Relaxed structures from a DFT study of Cu9Al4 (P-43m)

They can include metastable forms and reference structures, such as a clean host or a free molecule. Learned potentials proposed many of the starting structures, and made any amorphous part.

A crystal (Cu9Al4), relaxed in rev-vdW-DF2:
{"group": "P-43m", "cell": {"a": 8.689}, "sites": [["Al", "4e", 0.122, 0.122, 0.122], ["Al", "12i", 0.1907, 0.1907, 0.5349], ["Cu", "4e", 0.1688, 0.1688, 0.8312], ["Cu", "4e", 0.3251, 0.3251, 0.3251], ["Cu", "4e", 0.3945, 0.3945, 0.6055], ["Cu", "6f", 0, 0, 0.3561], ["Cu", "6g", 0.1449, 0.5, 0.5], ["Cu", "12i", 0.0305, 0.3165, 0.3165]]}
